Relaxed point defects in CaGa2O4 (P21/c)

Each is one defect in a periodic cell, named by the atoms that it adds and removes. Nearby atoms may have rearranged, and its site needn't be the most stable one. Unless it was free, the lattice is the bulk crystal's, which may come from another functional.

Cr in place of one Ga atom (Ca16CrGa31O64, charge +3), loosely relaxed in r2SCAN:
112
Lattice="7.9661 -8.8084 -0.0104 -7.9661 -8.8084 0.0104 -7.0842 0 -10.5406" pbc="T T T"
O -4.956 -14 -10.12
O -5.474 -8.201 -10.081
O -4.972 -5.188 -10.131
O -13.407 -8.121 -9.963
O -3.224 -10.36 -9.881
O -6.07 -11.079 -9.8
O -6.105 -2.267 -9.803
O -11.2 -10.361 -9.679
Ga -12.88 -9.779 -9.413
Ga -1.595 -9.618 -9.417
Ca -7.311 -15.709 -9.309
Ga -4.882 -9.773 -9.285
Ga -9.515 -9.605 -9.321
Ga -9.031 -12.662 -9.173
Ga -8.991 -3.792 -9.17
Ga -5.826 -12.748 -9.097
Ca -7.169 -6.906 -9.133
Ga -5.778 -3.933 -9.07
Ca -3.548 -6.719 -8.973
Ca -11.435 -6.622 -8.941
O -7.459 -13.521 -8.709
O -7.44 -4.6 -8.564
O -1.399 -8.011 -8.474
O -9.462 -7.988 -8.427
O -2.273 -13.607 -8.257
O -8.981 -11.027 -8.273
O -1.006 -10.953 -8.269
O -2.286 -4.883 -8.257
O -4.321 -9.314 -7.568
O -12.557 -9.268 -7.462
O -5.466 -6.624 -7.532
O -5.152 -12.409 -7.396
O -5.08 -3.601 -7.371
O -5.658 -15.618 -7.293
O -7.111 -9.035 -7.125
Ca -3.044 -11.141 -6.988
O 0.841 -8.992 -6.876
Ca -3.006 -2.401 -6.914
Ga -8.761 -8.316 -6.709
Ga -1.04 -8.259 -6.691
Ga -1.714 -14.196 -6.576
Ca 0.616 -11.581 -6.645
Ca -7.343 -11.3 -6.624
Ga -5.508 -8.261 -6.615
Cr 2.318 -8.296 -6.633
Ga -1.725 -5.326 -6.54
Ga -4.967 -5.223 -6.437
Ga -4.751 -13.694 -6.18
O -3.39 -14.912 -6.099
O -0.559 -6.652 -6.016
O -8.491 -6.644 -6.013
O -3.341 -5.9 -5.87
O -1.208 -12.603 -5.757
O -1.809 -9.553 -5.703
O -9.73 -9.532 -5.734
O -1.142 -3.756 -5.743
O -3.812 -12.249 -4.991
O 2.625 -8.232 -4.994
O -5.906 -13.905 -4.756
O -5.375 -8.044 -4.794
O -5.901 -5.004 -4.849
O -3.692 -3.004 -4.813
O 1.458 -10.971 -4.581
O -6.453 -10.924 -4.483
Ga -2.119 -12.407 -4.167
Ga -2.067 -3.561 -4.139
Ga -5.294 -3.445 -4.042
Ga -5.402 -12.285 -3.925
Ga -9.551 -9.333 -3.917
Ga -1.631 -9.3 -3.888
Ca -7.621 -6.274 -3.896
Ca -3.926 -15.265 -3.763
Ca 0.233 -6.197 -3.849
Ga 1.614 -9.383 -3.743
Ga -6.262 -9.252 -3.734
Ca -3.983 -6.439 -3.737
O 0.024 -8.532 -3.523
O -7.948 -8.565 -3.399
O -1.975 -14.002 -3.23
O -1.947 -5.163 -3.197
O -1.811 -10.967 -3.068
O 5.174 -8.265 -3.026
O -1.644 -2.158 -3.024
O -2.729 -8.182 -2.946
O -5.91 -6.552 -2.252
O 2.103 -6.605 -2.321
O -4.778 -3.843 -2.306
O -4.748 -12.638 -2.25
O 2.342 -9.604 -2.075
O -5.638 -9.56 -1.971
O 0.437 -4.219 -2.008
O 0.379 -12.969 -1.937
Ga -1.288 -13.675 -1.52
Ca 4.416 -10.884 -1.522
Ga -1.24 -4.865 -1.492
Ga 1.987 -13.705 -1.396
Ca -3.577 -10.847 -1.406
Ga 2.022 -4.967 -1.403
Ca 0.049 -1.925 -1.408
Ca 0.004 -10.757 -1.289
Ga 5.74 -7.85 -1.311
Ga 2.492 -7.985 -1.15
Ga -2.219 -7.803 -1.208
Ga -5.487 -7.914 -1.106
O -1.038 -15.346 -0.829
O -1.018 -6.512 -0.715
O -1.7 -9.435 -0.467
O 6.359 -9.398 -0.488
O 4.139 -7.455 -0.501
O -2.061 -12.394 -0.449
O -3.841 -7.422 -0.441
O -1.982 -3.553 -0.445

Cr in place of one Ga atom (Ca16CrGa31O64, charge +1, atomic moments summing to 1.8 μB), loosely relaxed in r2SCAN:
112
Lattice="7.9661 -8.8084 -0.0104 -7.9661 -8.8084 0.0104 -7.0842 0 -10.5406" pbc="T T T"
O -4.939 -13.973 -10.101
O -13.425 -8.184 -10.05
O -5.453 -8.18 -10.08
O -4.942 -5.152 -10.111
O -3.252 -10.256 -10.008
O -11.215 -10.248 -9.959
O -6.082 -11.072 -9.798
O -6.069 -2.269 -9.795
Ga -9.573 -9.628 -9.372
Ga -1.618 -9.644 -9.394
Ga -12.854 -9.774 -9.272
Ga -4.881 -9.777 -9.308
Ca -7.214 -15.748 -9.158
Ga -9.093 -12.687 -9.166
Ca -7.197 -6.933 -9.163
Ga -9.083 -3.881 -9.165
Ga -5.824 -12.737 -9.078
Ga -5.82 -3.927 -9.057
Ca -11.507 -6.748 -8.974
Ca -3.532 -6.735 -8.997
O -7.483 -13.454 -8.671
O -7.48 -4.652 -8.653
O -9.426 -8.016 -8.454
O -1.49 -8.029 -8.474
O -9.115 -11.043 -8.274
O -1.16 -11.047 -8.279
O -2.307 -13.749 -8.24
O -2.3 -4.941 -8.234
O -4.346 -9.372 -7.577
O -5.5 -15.449 -7.517
O -12.323 -9.35 -7.544
O -5.476 -6.643 -7.53
O -5.167 -12.43 -7.335
O -5.156 -3.628 -7.335
O -7.118 -9.067 -7.088
O 0.82 -9.071 -7.131
Ca -3.091 -11.151 -6.853
Ca -3.107 -2.338 -6.833
Ca 0.572 -11.355 -6.657
Ca -7.414 -11.341 -6.686
Ga -8.778 -8.331 -6.722
Ga -0.839 -8.342 -6.744
Ga -5.504 -8.287 -6.642
Ga 2.42 -8.291 -6.642
Ga -1.754 -14.182 -6.524
Ga -1.749 -5.374 -6.514
Ga -4.995 -14.046 -6.448
Ga -5.02 -5.24 -6.411
O -8.542 -6.666 -5.985
O -0.563 -6.681 -6.01
O -3.386 -14.651 -5.803
O -3.38 -5.843 -5.808
O -1.231 -12.568 -5.745
O -9.664 -9.578 -5.708
O -1.75 -9.559 -5.708
O -1.142 -3.797 -5.726
O -5.876 -13.781 -4.781
O -5.316 -8.081 -4.829
O 2.563 -8.031 -4.832
O -5.915 -5.03 -4.798
O -3.758 -11.843 -4.685
O -3.691 -2.953 -4.713
O -6.441 -10.966 -4.484
O 1.446 -10.95 -4.532
Ga -2.037 -12.407 -4.098
Ga -2.057 -3.587 -4.126
Cr -5.338 -12.263 -4.015
Ga -5.326 -3.442 -4.023
Ga -9.507 -9.364 -3.897
Ga -1.571 -9.325 -3.902
Ca -7.653 -6.276 -3.865
Ca 0.282 -6.303 -3.878
Ga 1.701 -9.288 -3.806
Ga -6.22 -9.247 -3.764
Ca -3.944 -15.351 -3.708
Ca -3.975 -6.465 -3.698
O -7.898 -8.583 -3.419
O 0.037 -8.575 -3.394
O -1.94 -14.007 -3.181
O -1.925 -5.198 -3.197
O -1.638 -10.979 -3.02
O -2.743 -8.27 -2.953
O 5.258 -8.298 -2.975
O -1.569 -2.192 -3.011
O -4.83 -12.642 -2.34
O -5.932 -6.582 -2.252
O 2.05 -6.567 -2.286
O -4.788 -3.868 -2.296
O 2.371 -9.583 -2.083
O -5.585 -9.591 -2.047
O 0.388 -12.963 -1.871
O 0.401 -4.157 -1.919
Ca 4.432 -10.88 -1.577
Ga -1.263 -13.692 -1.454
Ca -3.521 -10.84 -1.52
Ga -1.263 -4.875 -1.478
Ga 1.997 -13.739 -1.373
Ca 0.133 -10.671 -1.386
Ga 1.965 -4.952 -1.372
Ca 0.113 -1.869 -1.354
Ga 2.509 -7.975 -1.158
Ga -2.187 -7.835 -1.236
Ga 5.781 -7.848 -1.248
Ga -5.459 -7.97 -1.124
O -0.982 -6.539 -0.755
O -0.99 -15.358 -0.746
O 4.146 -7.328 -0.588
O -1.622 -9.435 -0.463
O 6.353 -9.431 -0.467
O -3.817 -7.349 -0.538
O -2.18 -12.472 -0.439
O -2.117 -3.635 -0.436

Cr in place of one Ga atom (Ca16CrGa31O64, charge -1, atomic moments summing to 3.4 μB), loosely relaxed in r2SCAN:
112
Lattice="7.9661 -8.8084 -0.0104 -7.9661 -8.8084 0.0104 -7.0842 0 -10.5406" pbc="T T T"
O -3.325 -9.723 -10.325
O -4.931 -13.997 -10.108
O -5.069 -5.184 -10.066
O -11.203 -10.289 -9.957
O -13.403 -8.189 -10.049
O -5.546 -8.107 -9.945
O -5.963 -11.12 -9.823
O -6.088 -2.243 -9.779
Ga -1.67 -9.536 -9.471
Ga -9.557 -9.655 -9.375
Ga -12.834 -9.78 -9.282
Ga -4.943 -9.683 -9.322
Ca -7.208 -15.773 -9.2
Ga -9.083 -12.706 -9.157
Ca -7.17 -6.85 -9.181
Ga -9.147 -3.858 -9.187
Ga -5.802 -12.77 -9.056
Ca -3.597 -6.725 -9.08
Ca -11.522 -6.785 -8.962
Ga -5.837 -3.896 -9.041
O -7.473 -13.482 -8.675
O -7.529 -4.513 -8.569
O -1.505 -7.979 -8.467
O -1.394 -10.998 -8.376
O -9.431 -8.047 -8.449
O -2.31 -13.793 -8.268
O -9.089 -11.058 -8.266
O -2.315 -4.942 -8.24
O -12.319 -9.355 -7.554
O -4.33 -9.412 -7.582
O -5.512 -15.471 -7.524
O -5.498 -6.635 -7.482
O -5.161 -12.473 -7.321
O -5.143 -3.618 -7.328
O 0.797 -9.071 -7.189
O -7.108 -9.107 -7.036
Ca -3.151 -11.153 -6.758
Ga -0.85 -8.326 -6.751
Ca -3.098 -2.336 -6.808
Ca 0.498 -11.359 -6.727
Ga -8.76 -8.34 -6.724
Ga -5.49 -8.303 -6.65
Ca -7.383 -11.377 -6.61
Ga 2.402 -8.315 -6.65
Ga -1.782 -14.197 -6.528
Ga -1.763 -5.385 -6.523
Ga -5.041 -14.085 -6.392
Ga -5.027 -5.23 -6.396
O -8.535 -6.663 -6.009
O -0.578 -6.677 -5.993
O -3.398 -14.685 -5.798
O -1.249 -12.577 -5.775
O -3.386 -5.808 -5.781
O -1.202 -3.777 -5.759
O -9.685 -9.558 -5.706
O -1.733 -9.564 -5.719
O -5.926 -13.848 -4.787
O -5.271 -8.115 -4.835
O 2.556 -8.08 -4.845
O -5.916 -5.031 -4.783
O 1.437 -10.964 -4.676
O -3.704 -2.892 -4.659
O -3.729 -11.765 -4.642
O -6.524 -10.982 -4.482
Ga -2.07 -12.391 -4.115
Ga -2.066 -3.584 -4.133
Ga -5.364 -3.418 -4.02
Ga -5.354 -12.29 -3.948
Ga -9.476 -9.35 -3.899
Ga -1.587 -9.341 -3.902
Ca -7.667 -6.267 -3.858
Ga -6.218 -9.301 -3.81
Ga 1.673 -9.335 -3.82
Ca 0.36 -6.332 -3.842
Ca -3.989 -6.45 -3.686
Ca -3.997 -15.345 -3.638
O -7.874 -8.55 -3.467
O 0.02 -8.585 -3.439
O -1.9 -13.994 -3.201
O -1.93 -5.187 -3.207
O -1.594 -10.987 -3.01
O -2.747 -8.263 -2.957
O 5.285 -8.31 -2.954
O -1.542 -2.192 -3.023
O 2.084 -6.682 -2.274
O -5.93 -6.588 -2.262
O -4.741 -3.951 -2.336
O -4.818 -12.707 -2.226
O 2.272 -9.849 -2.167
O -5.606 -9.605 -2.057
O 0.432 -12.921 -1.905
O 0.408 -4.215 -1.863
Ca 4.396 -10.856 -1.716
Ga -1.221 -13.667 -1.479
Ca -3.539 -10.915 -1.543
Ga -1.283 -4.861 -1.486
Ga 2.002 -13.745 -1.381
Ca 0.169 -10.632 -1.374
Ga 1.999 -5.081 -1.363
Ca 0.137 -1.908 -1.372
Ga 5.84 -7.748 -1.253
Cr 2.862 -8.172 -1.165
Ga -2.207 -7.847 -1.23
Ga -5.479 -7.986 -1.15
O -0.788 -15.339 -0.859
O -1.079 -6.504 -0.71
O 4.329 -6.936 -0.616
O -1.631 -9.441 -0.468
O -3.843 -7.378 -0.538
O -2.152 -3.596 -0.458
O -2.113 -12.461 -0.428
O 6.455 -9.326 -0.445

Cr in place of one Ga atom (Ca16CrGa31O64, atomic moments summing to 2.7 μB), loosely relaxed in r2SCAN:
112
Lattice="7.9661 -8.8084 -0.0104 -7.9661 -8.8084 0.0104 -7.0842 0 -10.5406" pbc="T T T"
O -3.289 -9.71 -10.342
O -4.911 -13.967 -10.109
O -13.403 -8.182 -10.052
O -5.41 -8.104 -10.136
O -5.052 -5.208 -10.059
O -11.208 -10.298 -9.959
O -5.949 -11.092 -9.848
O -6.087 -2.249 -9.795
Ga -1.628 -9.552 -9.461
Ga -9.568 -9.639 -9.389
Ga -12.839 -9.777 -9.286
Ga -4.895 -9.701 -9.344
Ca -7.185 -15.748 -9.172
Ga -9.062 -12.676 -9.164
Ca -7.135 -6.856 -9.233
Ga -9.136 -3.88 -9.189
Ga -5.788 -12.745 -9.057
Ga -5.839 -3.901 -9.057
Ca -11.513 -6.775 -8.974
Ca -3.531 -6.692 -9.019
O -7.456 -13.454 -8.683
O -7.52 -4.563 -8.613
O -9.433 -8.031 -8.463
O -1.479 -7.979 -8.478
O -1.381 -11.015 -8.377
O -2.314 -13.784 -8.261
O -9.083 -11.034 -8.271
O -2.285 -4.921 -8.242
O -12.318 -9.351 -7.556
O -4.329 -9.375 -7.619
O -5.493 -15.457 -7.516
O -5.482 -6.654 -7.53
O -5.166 -12.445 -7.313
O -5.15 -3.619 -7.343
O 0.811 -9.063 -7.181
O -7.107 -9.083 -7.123
Ca -3.148 -11.15 -6.754
Ca -3.093 -2.329 -6.83
Ca 0.502 -11.34 -6.691
Ga -8.762 -8.331 -6.743
Ga -5.504 -8.299 -6.651
Ga -0.835 -8.32 -6.749
Ca -7.399 -11.352 -6.612
Ga 2.416 -8.304 -6.646
Ga -1.769 -14.192 -6.531
Ga -1.752 -5.373 -6.519
Ga -5.04 -14.065 -6.389
Ga -5.028 -5.237 -6.43
O -8.537 -6.666 -5.999
O -0.571 -6.671 -5.991
O -3.39 -14.64 -5.785
O -1.241 -12.573 -5.767
O -3.388 -5.84 -5.825
O -1.193 -3.77 -5.76
O -1.72 -9.567 -5.732
O -9.668 -9.546 -5.696
O -5.914 -13.865 -4.763
O -5.341 -8.103 -4.837
O 2.561 -8.059 -4.838
O -5.907 -5.036 -4.813
O -3.695 -2.906 -4.687
O -3.737 -11.745 -4.633
O 1.442 -10.957 -4.619
O -6.548 -10.978 -4.468
Ga -2.083 -12.402 -4.117
Ga -2.058 -3.578 -4.139
Ga -5.345 -3.433 -4.042
Ga -5.364 -12.283 -3.95
Ga -1.588 -9.356 -3.912
Ga -9.532 -9.333 -3.881
Ca -7.649 -6.258 -3.872
Ga -6.271 -9.292 -3.793
Ga 1.679 -9.309 -3.815
Ca 0.344 -6.338 -3.844
Ca -3.981 -15.292 -3.665
Ca -3.985 -6.469 -3.715
O 0.015 -8.595 -3.42
O -7.931 -8.54 -3.413
O -1.906 -14.008 -3.197
O -1.934 -5.188 -3.22
O -1.598 -10.997 -3.014
O -2.752 -8.273 -2.978
O -1.555 -2.186 -3.022
O 5.174 -8.346 -2.895
O -5.916 -6.585 -2.262
O -4.762 -3.91 -2.335
O -4.796 -12.762 -2.245
O 2.116 -6.762 -2.201
O 2.303 -9.739 -2.129
O -5.621 -9.609 -2.06
O 0.427 -12.942 -1.909
O 0.43 -4.259 -1.892
Ca 4.437 -10.897 -1.692
Ga -1.226 -13.665 -1.478
Ca -3.549 -10.927 -1.548
Ga -1.271 -4.883 -1.5
Ga 2.009 -13.742 -1.382
Ca 0.154 -10.649 -1.412
Ga 2.018 -5.098 -1.352
Ca 0.151 -1.921 -1.392
Ga -2.201 -7.861 -1.253
Ga 5.85 -7.772 -1.237
Cr 2.847 -8.169 -1.096
Ga -5.47 -7.989 -1.149
O -0.853 -15.329 -0.8
O -1.044 -6.535 -0.749
O 4.283 -7.003 -0.601
O -1.609 -9.44 -0.47
O 6.448 -9.363 -0.467
O -3.829 -7.401 -0.538
O -2.144 -3.628 -0.465
O -2.121 -12.456 -0.436

Cr in place of one Ga atom (Ca16CrGa31O64, charge +2, atomic moments summing to 0.9 μB), loosely relaxed in r2SCAN:
112
Lattice="7.9661 -8.8084 -0.0104 -7.9661 -8.8084 0.0104 -7.0842 0 -10.5406" pbc="T T T"
O -4.987 -14.014 -10.105
O -5.475 -8.198 -10.084
O -4.954 -5.176 -10.122
O -13.438 -8.148 -10.008
O -3.221 -10.339 -9.897
O -6.065 -11.075 -9.825
O -6.1 -2.263 -9.786
O -11.229 -10.332 -9.742
Ga -1.584 -9.617 -9.411
Ca -7.266 -15.683 -9.269
Ga -12.899 -9.76 -9.313
Ga -4.879 -9.774 -9.298
Ga -9.552 -9.611 -9.338
Ga -9.066 -12.659 -9.17
Ga -9.008 -3.814 -9.165
Ga -5.835 -12.735 -9.096
Ca -7.178 -6.915 -9.146
Ga -5.789 -3.931 -9.066
Ca -3.543 -6.738 -8.959
Ca -11.462 -6.669 -8.936
O -7.478 -13.469 -8.68
O -7.447 -4.625 -8.597
O -1.376 -8.017 -8.469
O -9.452 -7.996 -8.436
O -2.279 -13.646 -8.258
O -9.043 -11.025 -8.265
O -1.033 -10.976 -8.274
O -2.289 -4.919 -8.263
O -4.326 -9.314 -7.58
O -12.466 -9.204 -7.495
O -5.48 -6.625 -7.527
O -5.614 -15.492 -7.392
O -5.148 -12.411 -7.397
O -5.112 -3.596 -7.354
O -7.113 -9.052 -7.122
Ca -3.054 -11.136 -6.958
O 0.902 -8.987 -6.937
Ca -3.061 -2.33 -6.871
Ga -8.762 -8.322 -6.717
Ga -0.896 -8.285 -6.702
Ga -1.716 -14.202 -6.566
Ca 0.606 -11.47 -6.639
Ca -7.372 -11.326 -6.637
Ga -5.513 -8.269 -6.623
Cr 2.388 -8.182 -6.625
Ga -1.741 -5.339 -6.535
Ga -4.995 -5.219 -6.427
Ga -4.822 -13.81 -6.273
O -3.373 -14.922 -6.058
O -8.48 -6.653 -6.018
O -0.565 -6.644 -5.997
O -3.364 -5.874 -5.858
O -1.181 -12.611 -5.762
O -1.743 -9.561 -5.72
O -9.711 -9.534 -5.717
O -1.176 -3.755 -5.745
O -3.791 -12.247 -4.996
O 2.6 -8.192 -4.932
O -5.906 -13.908 -4.777
O -5.356 -8.067 -4.806
O -5.894 -5.025 -4.816
O -3.713 -2.965 -4.766
O 1.419 -10.989 -4.527
O -6.457 -10.936 -4.508
Ga -2.107 -12.41 -4.176
Ga -2.08 -3.559 -4.134
Ga -5.377 -12.29 -3.973
Ga -5.317 -3.452 -4.014
Ga -9.541 -9.33 -3.902
Ga -1.61 -9.305 -3.904
Ca -7.636 -6.272 -3.889
Ca -3.936 -15.262 -3.763
Ga 1.645 -9.363 -3.761
Ga -6.256 -9.269 -3.752
Ca 0.248 -6.217 -3.847
Ca -3.99 -6.453 -3.736
O 0.032 -8.548 -3.481
O -7.932 -8.563 -3.409
O -1.959 -14.003 -3.23
O -1.954 -5.163 -3.197
O -1.799 -10.971 -3.072
O -2.725 -8.197 -2.963
O 5.195 -8.25 -3.015
O -1.627 -2.16 -3.018
O -4.757 -12.641 -2.276
O 2.104 -6.592 -2.304
O -4.786 -3.859 -2.282
O -5.92 -6.566 -2.25
O 2.357 -9.6 -2.076
O -5.623 -9.578 -2.003
O 0.426 -4.218 -1.98
O 0.377 -12.97 -1.921
Ga -1.291 -13.676 -1.513
Ca 4.419 -10.886 -1.527
Ga -1.253 -4.871 -1.488
Ga 1.979 -13.727 -1.381
Ca -3.588 -10.854 -1.422
Ga 2.023 -4.951 -1.395
Ca 0.071 -1.921 -1.386
Ca 0.02 -10.735 -1.329
Ga 5.75 -7.849 -1.293
Ga 2.5 -7.984 -1.151
Ga -2.222 -7.817 -1.223
Ga -5.491 -7.944 -1.115
O -1.04 -15.34 -0.801
O -1.023 -6.524 -0.728
O -1.696 -9.44 -0.469
O 6.351 -9.417 -0.498
O 4.143 -7.454 -0.493
O -3.844 -7.424 -0.459
O -2.087 -12.404 -0.449
O -2.014 -3.574 -0.44

Mo in place of one Ga atom (Ca16Ga31MoO64, charge +3), loosely relaxed in r2SCAN:
112
Lattice="7.9661 -8.8084 -0.0104 -7.9661 -8.8084 0.0104 -7.0842 0 -10.5406" pbc="T T T"
O -4.952 -13.98 -10.138
O -5.461 -8.185 -10.05
O -4.969 -5.179 -10.118
O -13.39 -8.138 -9.967
O -3.229 -10.345 -9.875
O -6.072 -11.067 -9.79
O -6.099 -2.265 -9.806
O -11.177 -10.384 -9.741
Ga -12.844 -9.8 -9.435
Ga -1.592 -9.625 -9.412
Ca -7.304 -15.7 -9.333
Ga -4.883 -9.767 -9.265
Ga -9.514 -9.609 -9.341
Ga -9.032 -12.661 -9.182
Ga -5.825 -12.742 -9.102
Ca -7.172 -6.908 -9.129
Ga -5.788 -3.929 -9.067
Ga -9.005 -3.801 -9.149
Ca -3.544 -6.709 -8.971
Ca -11.428 -6.602 -9.007
O -7.461 -13.514 -8.724
O -7.447 -4.603 -8.563
O -1.408 -8.011 -8.479
O -9.474 -7.996 -8.437
O -8.985 -11.025 -8.281
O -1.017 -10.961 -8.258
O -2.29 -13.617 -8.236
O -2.277 -4.874 -8.242
O -12.417 -9.288 -7.493
O -4.327 -9.319 -7.545
O -5.468 -6.619 -7.526
O -5.639 -15.466 -7.412
O -5.154 -12.398 -7.398
O -5.09 -3.6 -7.37
O -7.115 -9.03 -7.136
Ca -3.057 -11.148 -6.971
O 0.839 -9.012 -6.923
Ca -2.993 -2.438 -6.925
Ga -8.775 -8.336 -6.721
Ga -1.044 -8.283 -6.702
Ga -1.751 -14.23 -6.557
Ca 0.598 -11.597 -6.624
Ca -7.343 -11.299 -6.625
Ga -5.516 -8.255 -6.612
Mo 2.393 -8.224 -6.626
Ga -1.703 -5.345 -6.53
Ga -4.955 -5.22 -6.436
Ga -4.779 -13.716 -6.209
O -3.426 -14.957 -6.064
O -8.512 -6.669 -6.013
O -0.535 -6.682 -6.018
O -3.329 -5.912 -5.874
O -1.215 -12.637 -5.755
O -9.723 -9.558 -5.733
O -1.801 -9.573 -5.703
O -1.118 -3.779 -5.727
O -3.816 -12.268 -4.983
O -5.91 -4.991 -4.86
O -5.919 -13.904 -4.764
O 2.63 -8.165 -4.849
O -5.398 -8.032 -4.791
O -3.682 -3.025 -4.834
O 1.502 -10.929 -4.601
O -6.453 -10.921 -4.487
Ga -2.119 -12.414 -4.168
Ga -2.063 -3.564 -4.136
Ga -5.287 -3.436 -4.056
Ga -5.411 -12.289 -3.932
Ga -9.56 -9.33 -3.917
Ga -1.628 -9.307 -3.892
Ca -7.622 -6.287 -3.911
Ca 0.222 -6.2 -3.828
Ca -3.943 -15.225 -3.688
Ga 1.617 -9.375 -3.686
Ga -6.266 -9.255 -3.733
Ca -3.986 -6.437 -3.736
O 0.015 -8.543 -3.489
O -7.953 -8.577 -3.388
O -1.963 -14.004 -3.232
O -1.951 -5.164 -3.186
O -1.804 -10.975 -3.073
O 5.172 -8.257 -3.026
O -2.735 -8.188 -2.963
O -1.66 -2.156 -3.019
O -4.75 -12.671 -2.263
O 2.068 -6.601 -2.291
O -5.927 -6.549 -2.26
O -4.774 -3.843 -2.323
O -5.635 -9.567 -1.973
O 2.333 -9.61 -2.021
O 0.417 -4.205 -1.981
O 0.384 -12.95 -1.945
Ga -1.272 -13.672 -1.529
Ca 4.408 -10.89 -1.507
Ga -1.259 -4.862 -1.473
Ga 1.988 -13.699 -1.412
Ca -3.573 -10.868 -1.433
Ga 1.999 -4.959 -1.385
Ca 0.046 -1.913 -1.411
Ca 0.007 -10.749 -1.279
Ga 5.742 -7.849 -1.312
Ga -2.214 -7.804 -1.23
Ga 2.491 -7.974 -1.125
Ga -5.494 -7.915 -1.122
O -1.027 -15.348 -0.844
O -1.02 -6.514 -0.713
O -2.058 -12.399 -0.458
O -1.696 -9.43 -0.482
O 6.354 -9.398 -0.486
O -3.842 -7.401 -0.489
O 4.143 -7.415 -0.517
O -2.018 -3.566 -0.423

Mo in place of one Ga atom (Ca16Ga31MoO64, charge +1, atomic moments summing to 1.8 μB), loosely relaxed in r2SCAN:
112
Lattice="7.9661 -8.8084 -0.0104 -7.9661 -8.8084 0.0104 -7.0842 0 -10.5406" pbc="T T T"
O -3.378 -9.755 -10.252
O -4.92 -13.98 -10.111
O -13.424 -8.192 -10.057
O -5.545 -8.185 -10.091
O -5.007 -5.217 -10.07
O -11.21 -10.303 -9.971
O -6.003 -11.111 -9.833
O -6.081 -2.268 -9.799
Ga -9.579 -9.641 -9.396
Ga -1.67 -9.547 -9.435
Ga -12.841 -9.785 -9.298
Ca -7.186 -15.742 -9.162
Ga -9.049 -12.66 -9.169
Ga -4.965 -9.773 -9.209
Ga -9.126 -3.872 -9.18
Ga -5.796 -12.772 -9.053
Ca -7.26 -6.851 -9.128
Ga -5.819 -3.918 -9.059
Ca -11.513 -6.776 -8.975
Ca -3.5 -6.65 -8.898
O -7.462 -13.459 -8.657
O -7.508 -4.552 -8.597
O -9.438 -8.032 -8.468
O -1.496 -7.975 -8.468
O -1.384 -11.011 -8.367
O -2.29 -13.801 -8.273
O -9.083 -11.025 -8.271
O -2.271 -4.897 -8.233
O -12.309 -9.347 -7.573
O -4.329 -9.344 -7.553
O -5.491 -15.437 -7.532
O -5.497 -6.642 -7.536
O -5.148 -12.43 -7.327
O -5.136 -3.626 -7.346
O -7.111 -9.078 -7.15
O 0.818 -9.064 -7.174
Ca -3.093 -2.333 -6.84
Ca 0.52 -11.353 -6.707
Ca -3.128 -11.14 -6.731
Ga -8.775 -8.347 -6.746
Ga -0.826 -8.32 -6.744
Ga 2.431 -8.287 -6.679
Ca -7.397 -11.358 -6.618
Ga -5.538 -8.27 -6.619
Ga -1.757 -14.192 -6.537
Ga -1.734 -5.367 -6.511
Ga -5.029 -14.05 -6.4
Ga -5.02 -5.233 -6.422
O -8.512 -6.671 -6.036
O -0.551 -6.669 -5.998
O -3.379 -5.899 -5.873
O -3.382 -14.65 -5.811
O -1.229 -12.576 -5.769
O -9.677 -9.551 -5.696
O -1.707 -9.557 -5.715
O -1.178 -3.775 -5.743
O 2.569 -8.045 -4.865
O -5.904 -13.849 -4.774
O -5.422 -8.05 -4.811
O -5.882 -5.038 -4.801
O -3.691 -2.937 -4.707
O -3.724 -11.753 -4.638
O 1.435 -10.975 -4.605
O -6.546 -10.954 -4.485
Ga -2.07 -12.406 -4.119
Ga -2.055 -3.58 -4.13
Ga -5.363 -12.259 -3.968
Ga -5.331 -3.436 -4.031
Ga -9.551 -9.339 -3.886
Ga -1.567 -9.347 -3.899
Ga 1.674 -9.306 -3.892
Ca -7.621 -6.277 -3.903
Ca 0.334 -6.306 -3.865
Ga -6.3 -9.282 -3.769
Ca -3.984 -15.269 -3.707
Ca -3.98 -6.478 -3.724
O 0.048 -8.601 -3.383
O -7.965 -8.547 -3.361
O -1.91 -14.019 -3.202
O -1.936 -5.194 -3.211
O -1.594 -10.998 -3.018
O -2.734 -8.267 -2.972
O -1.575 -2.182 -3.015
O 5.162 -8.322 -2.917
O -4.8 -12.723 -2.257
O -5.916 -6.585 -2.264
O -4.768 -3.885 -2.312
O 2.416 -9.691 -2.202
O 2.082 -6.681 -2.213
O -5.626 -9.605 -2.053
O 0.424 -12.96 -1.915
O 0.405 -4.226 -1.898
Ca -3.551 -10.903 -1.56
Ca 4.473 -10.926 -1.638
Ga -1.229 -13.678 -1.489
Ga -1.276 -4.892 -1.487
Ga 2.011 -13.749 -1.384
Ca 0.087 -10.712 -1.401
Ga 1.996 -5.01 -1.354
Ca 0.138 -1.913 -1.378
Ga 5.895 -7.811 -1.284
Ga -2.199 -7.854 -1.241
Ga -5.473 -7.985 -1.143
Mo 2.735 -8.18 -1.036
O -0.889 -15.337 -0.776
O -1.038 -6.534 -0.716
O 4.268 -7.112 -0.603
O -1.614 -9.444 -0.474
O 6.371 -9.408 -0.47
O -3.83 -7.397 -0.537
O -2.135 -3.63 -0.454
O -2.091 -12.443 -0.445
